Relaxed point defects in Sc2Ti3Ge4 (Pnma)

Each is one defect in a periodic cell, named by the atoms that it adds and removes. Nearby atoms may have rearranged, and its site needn't be the most stable one. Unless it was free, the lattice is the bulk crystal's, which may come from another functional.

One Sc vacancy (Ge32Sc15Ti24, net moment 15.7 μB), relaxed in r2SCAN:
71
Lattice="-6.8183 0 6.956 0 0 13.9119 0 13.148 27.8239" pbc="T T T"
Ge -1.218 0.522 3.751
Ge -4.72 0.555 6.76
Sc -0.041 1.251 8.192
Sc -3.479 1.253 9.204
Ti -1.165 3.281 10.495
Ge -1.242 0.527 10.715
Ge -3.703 3.286 11.268
Ti -5.764 1.655 11.617
Ti -2.307 1.652 12.762
Ge -0.272 3.278 13.083
Ge -4.647 0.52 13.645
Ti -4.561 3.287 13.856
Ge -2.09 3.301 14.911
Sc -0.029 5.326 15.148
Sc -3.43 1.258 16.159
Sc -3.454 5.326 16.154
Ge -5.52 3.286 16.393
Ti -1.16 3.285 17.442
Ge -1.242 6.052 17.661
Ge -3.695 3.295 18.233
Ti -5.733 1.657 18.57
Ti -5.762 4.918 18.571
Ti -2.344 1.652 19.676
Ti -2.337 4.925 19.684
Ge -0.289 3.282 20.034
Ge -4.644 6.046 20.59
Ti -4.579 3.276 20.822
Ge -2.162 7.105 21.143
Ge -2.117 3.28 21.865
Ti -4.468 8.236 22.043
Sc -0.05 5.316 22.097
Sc -3.463 5.307 23.118
Ti -1.058 8.228 23.172
Ge -5.568 3.198 23.313
Ge -5.562 7.102 24.07
Ge -1.249 6.041 24.618
Ge -1.278 9.871 25.347
Ti -5.754 4.91 25.525
Sc -3.353 7.83 25.574
Sc -6.77 7.828 26.587
Ti -2.334 4.911 26.657
Ge -4.701 9.847 26.827
Ge -4.656 6.043 27.548
Ti -2.243 9.854 27.872
Ge -2.157 7.111 28.091
Ge -6.533 9.848 28.662
Ti -4.461 8.231 29.005
Ti -4.502 11.469 29.008
Ti -1.048 8.241 30.111
Ti -1.06 11.538 30.09
Ge -3.103 9.872 30.455
Ge -5.566 7.105 31.029
Ti -5.645 9.86 31.244
Ge -1.285 9.871 32.285
Sc -3.354 7.832 32.527
Sc -3.357 11.906 32.526
Sc -6.761 7.829 33.548
Sc -6.785 11.928 33.579
Ge -4.698 9.867 33.777
Ti -2.239 9.862 34.831
Ge -2.183 12.628 35.04
Ge -6.525 9.882 35.614
Ti -4.453 11.486 35.97
Ti -1.063 11.493 37.065
Ge -3.11 9.852 37.421
Ge -5.579 12.612 37.995
Ti -5.645 9.869 38.2
Sc -3.376 11.877 39.473
Sc -6.768 11.886 40.514
Ge -2.271 12.571 41.981
Ge -5.575 12.616 44.945

One Ti vacancy (Ge32Sc16Ti23, net moment 15.3 μB), relaxed in r2SCAN:
71
Lattice="-6.8183 0 6.956 0 0 13.9119 0 13.148 27.8239" pbc="T T T"
Ge -1.204 0.528 3.757
Ge -4.603 0.511 6.744
Sc -0.053 1.263 8.186
Sc -3.457 1.266 9.213
Ti -1.165 3.285 10.496
Ge -1.254 0.522 10.716
Ge -3.696 3.299 11.269
Ti -5.726 1.649 11.583
Ti -2.357 1.662 12.731
Ge -0.28 3.268 13.073
Ge -4.663 0.527 13.633
Ti -4.581 3.281 13.855
Ge -2.121 3.29 14.91
Sc -0.046 1.263 15.142
Sc -0.051 5.325 15.139
Sc -3.446 1.247 16.164
Sc -3.462 5.318 16.166
Ge -5.527 3.278 16.403
Ti -1.166 3.285 17.445
Ge -1.249 6.046 17.661
Ge -3.701 3.281 18.236
Ti -5.726 1.622 18.603
Ti -5.759 4.915 18.575
Ti -2.364 1.652 19.703
Ti -2.345 4.917 19.688
Ge -0.291 3.276 20.018
Ge -4.655 6.049 20.6
Ti -4.57 3.298 20.821
Ge -2.174 7.117 21.14
Ge -2.118 3.296 21.871
Sc -0.049 5.314 22.096
Sc -3.456 5.334 23.119
Ti -1.095 8.259 23.163
Ge -5.526 3.3 23.343
Ge -5.556 7.11 24.072
Ge -1.241 6.052 24.614
Ge -1.335 9.863 25.309
Ti -5.763 4.919 25.525
Sc -3.358 7.836 25.566
Ti -2.336 4.914 26.642
Sc -6.768 7.804 26.597
Ge -4.7 9.859 26.822
Ge -4.65 6.04 27.55
Ti -2.227 9.871 27.871
Ge -2.171 7.11 28.089
Ge -6.525 9.859 28.655
Ti -4.473 8.229 29.001
Ti -4.463 11.484 29.003
Ti -1.047 8.233 30.113
Ti -1.091 11.465 30.127
Ge -3.125 9.838 30.459
Ge -5.591 7.108 31.021
Ti -5.66 9.862 31.25
Ge -1.284 9.842 32.301
Sc -3.373 7.821 32.529
Sc -3.357 11.882 32.508
Sc -6.777 11.871 33.535
Sc -6.767 7.846 33.551
Ge -4.706 9.861 33.784
Ti -2.244 9.882 34.841
Ge -2.199 12.615 35.052
Ge -6.5 9.871 35.628
Ti -4.472 8.273 35.963
Ti -1.029 11.503 37.06
Ge -3.199 10.05 37.338
Ge -5.642 12.559 37.897
Ti -5.653 9.874 38.199
Sc -3.389 11.911 39.513
Sc -6.785 11.9 40.512
Ge -2.153 12.622 42.013
Ge -5.561 12.623 44.927

One Ge vacancy (Ge31Sc16Ti24, net moment 18.3 μB), relaxed in r2SCAN:
71
Lattice="-6.8183 0 6.956 0 0 13.9119 0 13.148 27.8239" pbc="T T T"
Ge -1.234 0.527 3.753
Ge -4.702 0.535 6.732
Sc -0.053 1.252 8.181
Sc -3.41 1.281 9.182
Ti -1.186 3.288 10.484
Ge -1.247 0.525 10.716
Ge -3.721 3.28 11.266
Ti -5.779 1.601 11.527
Ti -2.373 1.653 12.729
Ge -0.318 3.293 13.063
Ge -4.684 0.513 13.582
Ti -4.601 3.268 13.843
Ge -2.153 3.288 14.902
Sc -0.114 1.277 15.127
Sc -0.061 5.309 15.137
Sc -3.482 1.247 16.156
Sc -3.472 5.323 16.161
Ge -5.548 3.282 16.392
Ti -1.191 3.286 17.432
Ge -1.259 6.042 17.66
Ge -3.719 3.286 18.222
Ti -5.767 1.655 18.588
Ti -5.771 4.919 18.568
Ti -2.395 1.649 19.688
Ti -2.351 4.915 19.68
Ge -0.304 3.241 19.999
Ge -4.663 6.046 20.595
Ti -4.591 3.296 20.804
Ge -2.155 7.105 21.147
Ge -2.12 3.302 21.848
Sc -0.055 5.312 22.09
Ti -4.463 8.228 22.06
Sc -3.471 5.312 23.117
Ti -1.052 8.238 23.168
Ge -5.54 3.266 23.332
Ge -5.562 7.074 24.075
Ge -1.256 6.046 24.616
Ge -1.269 9.869 25.351
Ti -5.778 4.895 25.525
Sc -3.347 7.819 25.582
Ti -2.374 4.915 26.636
Sc -6.762 7.809 26.602
Ge -4.686 9.86 26.82
Ge -4.67 6.038 27.548
Ti -2.225 9.87 27.883
Ge -2.147 7.104 28.098
Ge -6.508 9.858 28.663
Ti -4.445 8.236 29.009
Ti -4.465 11.489 29.002
Ti -1.049 8.23 30.128
Ti -1.003 11.533 30.171
Ge -3.087 9.88 30.466
Ge -5.562 7.112 31.031
Ti -5.628 9.866 31.256
Ge -1.271 9.858 32.312
Sc -3.353 7.842 32.536
Sc -3.362 11.897 32.552
Sc -6.752 7.841 33.562
Sc -6.761 11.901 33.577
Ge -4.686 9.877 33.817
Ti -2.229 9.878 34.855
Ge -2.141 12.62 35.056
Ge -6.51 9.887 35.655
Ti -4.464 11.528 36.04
Ti -1.041 11.49 37.082
Ge -3.107 9.871 37.436
Ti -5.63 9.792 38.203
Sc -3.334 11.885 39.491
Sc -6.769 11.895 40.502
Ge -2.165 12.602 42.021
Ge -5.564 12.621 44.947
